Relaxed structures: F-43m LiZnP(110) on Pnma Ca3AsN(001)

3 cells of LiZnP(110) on 1 of Ca3AsN(001), with [1-1-2] along [100]; the film is strained by −3.6% and −4.0% in the plane and +1.6% along its normal. The learned potential PET-MAD placed the film on the substrate, for up to three pairs of terminations. DFT then relaxed up to 6 Å on each side of the interface, with the rest of the substrate held and the rest of the film rigid, and the same atoms of each slab alone.

The interface (14 As, 42 Ca, 33 Li, 14 N, 33 P and 33 Zn atoms), relaxed in r2SCAN+rVV10:
169
Lattice="6.6902 0 0 0 9.4959 0 0 0 60.48" pbc="T T F"
Ca 1.103 4.737 7.71
Ca 5.495 0.031 7.787
Ca 3.396 7.095 8.826
N 3.012 4.757 8.851
N 3.589 9.481 8.924
Ca 3.325 2.394 8.969
As 6.66 2.392 9.1
As 6.621 7.099 9.133
Ca 1.516 9.416 10.302
Ca 5.029 4.783 10.529
Ca 1.702 4.892 10.723
Ca 4.812 9.408 10.902
Ca 6.671 2.369 12.118
N 0.033 0.012 12.305
As 3.408 2.396 12.261
N 6.681 4.734 12.32
As 3.308 7.096 12.262
Ca 6.665 7.127 12.438
Ca 1.872 0.17 13.749
Ca 1.872 4.578 13.749
Ca 5.217 0.17 14.148
Ca 5.217 4.578 14.148
Ca 3.374 7.122 15.39
N 3.345 0 15.624
As 0.086 2.374 15.617
N 3.345 4.748 15.624
As 6.604 7.122 15.63
Ca 3.316 2.374 15.857
Ca 1.473 4.918 17.099
Ca 1.473 9.326 17.099
Ca 4.818 4.918 17.498
Ca 4.818 9.326 17.498
Ca 6.661 2.374 18.739
N 0 0 18.973
As 3.431 2.374 18.98
N 0 4.748 18.973
As 3.259 7.122 18.967
Ca 0.029 7.122 19.207
Ca 1.872 0.17 20.448
Ca 1.872 4.578 20.448
Ca 5.217 0.17 20.848
Ca 5.217 4.578 20.848
Ca 3.374 7.122 22.089
N 3.345 0 22.323
As 0.086 2.374 22.316
N 3.345 4.748 22.323
As 6.604 7.122 22.329
Ca 3.316 2.374 22.557
Ca 1.473 4.918 23.798
Ca 1.473 9.326 23.798
Ca 4.818 4.918 24.197
Ca 4.818 9.326 24.197
Ca 6.588 2.381 25.438
As 3.492 2.385 25.618
N 0.019 4.769 25.689
As 3.25 7.123 25.68
N 6.675 9.473 25.661
Ca 0.073 7.122 25.908
Ca 1.891 0.316 27.054
Ca 1.925 4.445 27.098
Ca 5.187 0.109 27.538
Ca 5.264 4.644 27.616
As 0.269 2.337 28.547
Ca 3.086 7.135 28.697
N 3.186 0.019 29.016
N 3.389 4.774 29.139
As 6.495 7.118 29.117
Ca 3.462 2.361 29.413
Li 1.559 4.821 29.97
Ca 1.216 9.386 30.31
Li 4.444 8.969 30.444
Li 6.675 2.652 30.824
Ca 4.661 5.488 30.958
P 2.926 7.562 32.03
P 5.241 1.192 32.085
P 0.693 4.404 32.204
Zn 0.77 6.716 32.261
Zn 3.257 0.253 32.694
Zn 5.464 3.319 32.854
Zn 3.974 6.819 34.116
P 6.202 7.601 34.122
Zn 6.229 0.453 34.175
P 1.778 1.229 34.196
Zn 1.771 3.613 34.167
P 3.992 4.436 34.209
Li 1.762 8.297 34.214
Li 6.301 5.26 34.284
Li 3.974 2.042 34.365
Zn 0.65 6.794 36.222
P 2.907 7.557 36.232
Li 5.172 8.327 36.226
Zn 2.888 0.438 36.255
P 5.153 1.232 36.263
Li 0.726 2.005 36.254
Zn 5.137 3.632 36.268
P 0.693 4.398 36.262
Li 2.946 5.174 36.265
Zn 6.244 0.45 38.296
P 1.799 1.233 38.298
Li 4.054 2.007 38.297
Zn 1.783 3.615 38.296
P 4.029 4.399 38.298
Li 6.284 5.173 38.297
Zn 4.014 6.78 38.296
P 6.259 7.564 38.298
Li 1.824 8.338 38.297
Zn 2.898 0.45 40.34
P 5.144 1.233 40.342
Li 0.709 2.007 40.341
Zn 5.129 3.615 40.34
P 0.684 4.399 40.342
Li 2.939 5.173 40.341
Zn 0.668 6.78 40.34
P 2.914 7.564 40.342
Li 5.169 8.338 40.341
Zn 6.244 0.45 42.385
P 1.799 1.233 42.386
Li 4.054 2.007 42.386
Zn 1.783 3.615 42.385
P 4.029 4.399 42.386
Li 6.284 5.173 42.386
Zn 4.014 6.78 42.385
P 6.259 7.564 42.386
Li 1.824 8.338 42.386
Zn 2.898 0.45 44.429
P 5.144 1.233 44.431
Li 0.709 2.007 44.43
Zn 5.129 3.615 44.429
P 0.684 4.399 44.431
Li 2.939 5.173 44.43
Zn 0.668 6.78 44.429
P 2.914 7.564 44.431
Li 5.169 8.338 44.43
Zn 6.244 0.45 46.473
P 1.799 1.233 46.475
Li 4.054 2.007 46.474
Zn 1.783 3.615 46.473
P 4.029 4.399 46.475
Li 6.284 5.173 46.474
Zn 4.014 6.78 46.473
P 6.259 7.564 46.475
Li 1.824 8.338 46.474
Zn 2.905 0.445 48.498
P 5.15 1.228 48.5
Li 0.716 2.002 48.51
Zn 5.135 3.611 48.498
P 0.69 4.393 48.5
Li 2.946 5.167 48.51
Zn 0.674 6.776 48.498
P 2.92 7.559 48.5
Li 5.176 8.332 48.51
Li 4.029 2.023 50.49
Li 6.259 5.188 50.49
Li 1.799 8.354 50.49
Zn 6.204 0.476 50.597
P 1.772 1.249 50.57
Zn 1.744 3.641 50.597
P 4.002 4.414 50.57
Zn 3.974 6.806 50.597
P 6.232 7.58 50.57
Zn 3.169 0.256 52.183
Zn 5.399 3.421 52.183
Zn 0.939 6.586 52.183
P 5.18 1.204 52.665
P 0.72 4.369 52.665
P 2.95 7.534 52.665
Li 0.806 1.936 52.85
Li 3.036 5.102 52.85
Li 5.266 8.267 52.85

The strained slab of F-43m LiZnP(110) alone (33 Li, 33 P and 33 Zn atoms), relaxed in r2SCAN+rVV10:
99
Lattice="6.6902 0 0 0 9.4959 0 0 0 34.56" pbc="T T F"
Li 0.832 1.928 6.779
Li 3.062 5.093 6.779
Li 5.291 8.26 6.774
P 5.187 1.206 6.974
P 0.727 4.371 6.974
P 2.957 7.537 6.974
Zn 3.182 0.252 7.481
Zn 5.411 3.417 7.48
Zn 0.951 6.583 7.48
Zn 6.218 0.467 9.045
Zn 1.758 3.633 9.045
Zn 3.988 6.798 9.045
P 1.783 1.243 9.094
P 4.013 4.408 9.093
P 6.243 7.574 9.093
Li 4.045 2.015 9.161
Li 6.275 5.18 9.16
Li 1.814 8.345 9.161
Li 0.726 1.998 11.149
Li 2.957 5.163 11.149
Li 5.187 8.328 11.149
Zn 2.911 0.441 11.164
P 5.157 1.223 11.155
Zn 5.141 3.606 11.164
P 0.697 4.388 11.155
Zn 0.68 6.771 11.164
P 2.927 7.554 11.155
Zn 6.252 0.443 13.194
P 1.808 1.226 13.196
Li 4.063 2 13.195
Zn 1.792 3.608 13.194
P 4.038 4.391 13.196
Li 6.293 5.166 13.195
Zn 4.022 6.773 13.194
P 6.268 7.557 13.196
Li 1.833 8.331 13.195
Zn 2.907 0.443 15.238
P 5.153 1.226 15.24
Li 0.718 2 15.239
Zn 5.137 3.608 15.238
P 0.693 4.391 15.24
Li 2.948 5.166 15.239
Zn 0.677 6.773 15.238
P 2.923 7.557 15.24
Li 5.178 8.331 15.239
Zn 6.252 0.443 17.283
P 1.808 1.226 17.284
Li 4.063 2 17.284
Zn 1.792 3.608 17.283
P 4.038 4.391 17.284
Li 6.293 5.166 17.284
Zn 4.022 6.773 17.283
P 6.268 7.557 17.284
Li 1.833 8.331 17.284
Zn 2.907 0.443 19.327
P 5.153 1.226 19.329
Li 0.718 2 19.328
Zn 5.137 3.608 19.327
P 0.693 4.391 19.329
Li 2.948 5.166 19.328
Zn 0.677 6.773 19.327
P 2.923 7.557 19.329
Li 5.178 8.331 19.328
Zn 6.252 0.443 21.371
P 1.808 1.226 21.373
Li 4.063 2 21.372
Zn 1.792 3.608 21.371
P 4.038 4.391 21.373
Li 6.293 5.166 21.372
Zn 4.022 6.773 21.371
P 6.268 7.557 21.373
Li 1.833 8.331 21.372
Zn 2.913 0.438 23.396
P 5.159 1.221 23.398
Li 0.725 1.995 23.408
Zn 5.143 3.604 23.396
P 0.698 4.386 23.398
Li 2.955 5.16 23.408
Zn 0.683 6.769 23.396
P 2.928 7.552 23.398
Li 5.185 8.325 23.408
Li 4.037 2.016 25.388
Li 6.267 5.181 25.388
Li 1.807 8.347 25.388
Zn 6.213 0.469 25.495
P 1.781 1.242 25.467
Zn 1.753 3.634 25.495
P 4.011 4.407 25.467
Zn 3.983 6.799 25.495
P 6.241 7.573 25.467
Zn 3.178 0.249 27.081
Zn 5.407 3.414 27.081
Zn 0.947 6.579 27.081
P 5.189 1.197 27.563
P 0.729 4.362 27.563
P 2.959 7.527 27.563
Li 0.814 1.929 27.748
Li 3.044 5.095 27.748
Li 5.274 8.26 27.748

The interface (14 As, 42 Ca, 33 Li, 14 N, 33 P and 33 Zn atoms), relaxed in r2SCAN+rVV10:
169
Lattice="6.6902 0 0 0 9.4959 0 0 0 60.48" pbc="T T F"
Ca 5.352 0.02 7.679
Ca 5.351 4.737 7.677
N 3.469 4.758 8.842
Ca 3.136 7.123 8.777
N 3.468 9.485 8.843
Ca 3.171 2.375 8.908
As 6.565 2.381 8.975
As 6.498 7.124 9.021
Ca 1.4 4.808 10.182
Ca 1.4 9.437 10.183
Ca 4.75 4.848 10.802
Ca 4.748 9.39 10.804
Ca 6.66 2.374 12.01
N 0.011 0.014 12.175
As 3.395 2.374 12.195
N 0.011 4.734 12.175
As 3.225 7.122 12.162
Ca 0.06 7.122 12.312
Ca 1.872 0.17 13.623
Ca 1.872 4.578 13.623
Ca 5.217 0.17 14.022
Ca 5.217 4.578 14.022
Ca 3.374 7.122 15.263
N 3.345 0 15.497
As 0.086 2.374 15.49
N 3.345 4.748 15.497
As 6.604 7.122 15.503
Ca 3.316 2.374 15.731
Ca 1.473 4.918 16.972
Ca 1.473 9.326 16.972
Ca 4.818 4.918 17.371
Ca 4.818 9.326 17.371
Ca 6.661 2.374 18.613
N 0 0 18.847
N 0 4.748 18.847
As 3.259 7.122 18.84
As 3.431 2.374 18.853
Ca 0.029 7.122 19.08
Ca 1.872 0.17 20.322
Ca 1.872 4.578 20.322
Ca 5.217 0.17 20.721
Ca 5.217 4.578 20.721
Ca 3.374 7.122 21.963
N 3.345 0 22.196
As 0.086 2.374 22.19
N 3.345 4.748 22.196
As 6.604 7.122 22.203
Ca 3.316 2.374 22.43
Ca 1.473 4.918 23.672
Ca 1.473 9.326 23.672
Ca 4.818 4.918 24.071
Ca 4.818 9.326 24.071
Ca 6.658 2.377 25.275
As 3.44 2.389 25.522
N 6.679 4.737 25.513
As 3.242 7.146 25.476
N 6.689 0.004 25.556
Ca 0.034 7.115 25.755
Ca 1.91 0.247 26.932
Ca 1.791 4.549 27.094
Ca 5.209 0.238 27.444
Ca 5.183 4.46 27.358
Ca 3.466 7.128 28.457
As 0.14 2.369 28.686
As 6.654 6.953 28.753
N 3.36 4.775 28.89
N 3.267 9.462 28.973
Ca 3.269 2.405 29.351
Ca 1.189 9.264 29.985
Li 4.888 5.256 30.092
Ca 1.739 5.218 30.479
Li 4.434 9.011 30.568
Li 6.462 2.359 31.294
P 3.986 6.406 32.073
P 1.994 3.026 32.151
P 6.274 0.039 32.259
Zn 6.106 7.241 32.434
Zn 3.933 4.146 32.608
Zn 1.676 0.879 32.776
P 0.793 6.267 34.129
P 5.307 3.148 34.202
Zn 0.854 3.908 34.168
Zn 3.016 7.072 34.175
Zn 5.248 0.763 34.266
Li 3.076 2.336 34.337
Li 5.23 5.564 34.283
Li 0.739 8.626 34.331
P 3.042 9.422 34.321
Zn 1.914 0.749 36.313
Li 6.339 2.379 36.284
P 1.909 3.145 36.282
Zn 4.161 3.931 36.294
Li 1.842 5.539 36.251
P 4.112 6.301 36.279
Zn 6.366 7.071 36.271
Li 4.101 8.679 36.331
P 6.351 9.471 36.31
Zn 5.258 0.755 38.337
Li 2.987 2.363 38.338
P 5.243 3.137 38.338
Zn 0.798 3.921 38.337
Li 5.217 5.528 38.338
P 0.783 6.303 38.338
Zn 3.028 7.086 38.337
Li 0.757 8.694 38.338
P 3.013 9.468 38.338
Zn 1.913 0.755 40.381
Li 6.332 2.363 40.382
P 1.898 3.137 40.383
Zn 4.143 3.921 40.381
Li 1.872 5.528 40.382
P 4.128 6.303 40.383
Zn 6.373 7.086 40.381
Li 4.102 8.694 40.382
P 6.358 9.468 40.383
Zn 5.258 0.755 42.425
Li 2.987 2.363 42.426
P 5.243 3.137 42.427
Zn 0.798 3.921 42.425
Li 5.217 5.528 42.426
P 0.783 6.303 42.427
Zn 3.028 7.086 42.425
Li 0.757 8.694 42.426
P 3.013 9.468 42.427
Zn 1.913 0.755 44.469
Li 6.332 2.363 44.47
P 1.898 3.137 44.471
Zn 4.143 3.921 44.469
Li 1.872 5.528 44.47
P 4.128 6.303 44.471
Zn 6.373 7.086 44.469
Li 4.102 8.694 44.47
P 6.358 9.468 44.471
Zn 5.258 0.755 46.514
Li 2.987 2.363 46.515
P 5.243 3.137 46.515
Zn 0.798 3.921 46.514
Li 5.217 5.528 46.515
P 0.783 6.303 46.515
Zn 3.028 7.086 46.514
Li 0.757 8.694 46.515
P 3.013 9.468 46.515
Zn 1.907 0.76 48.539
P 1.892 3.143 48.541
Zn 4.137 3.925 48.539
P 4.122 6.308 48.541
Zn 6.367 7.09 48.539
P 6.352 9.473 48.541
Li 6.325 2.369 48.551
Li 1.865 5.534 48.551
Li 4.096 8.699 48.551
Li 3.013 2.348 50.53
Li 5.243 5.513 50.53
Li 0.783 8.678 50.53
Zn 5.298 0.729 50.638
P 5.269 3.121 50.61
Zn 0.837 3.895 50.638
P 0.809 6.287 50.61
Zn 3.067 7.06 50.638
P 3.039 9.452 50.61
Zn 1.643 0.949 52.223
Zn 3.873 4.115 52.223
Zn 6.103 7.28 52.223
P 6.322 0.002 52.706
P 1.861 3.167 52.706
P 4.092 6.332 52.706
Li 6.236 2.434 52.891
Li 1.776 5.599 52.891
Li 4.006 8.765 52.891
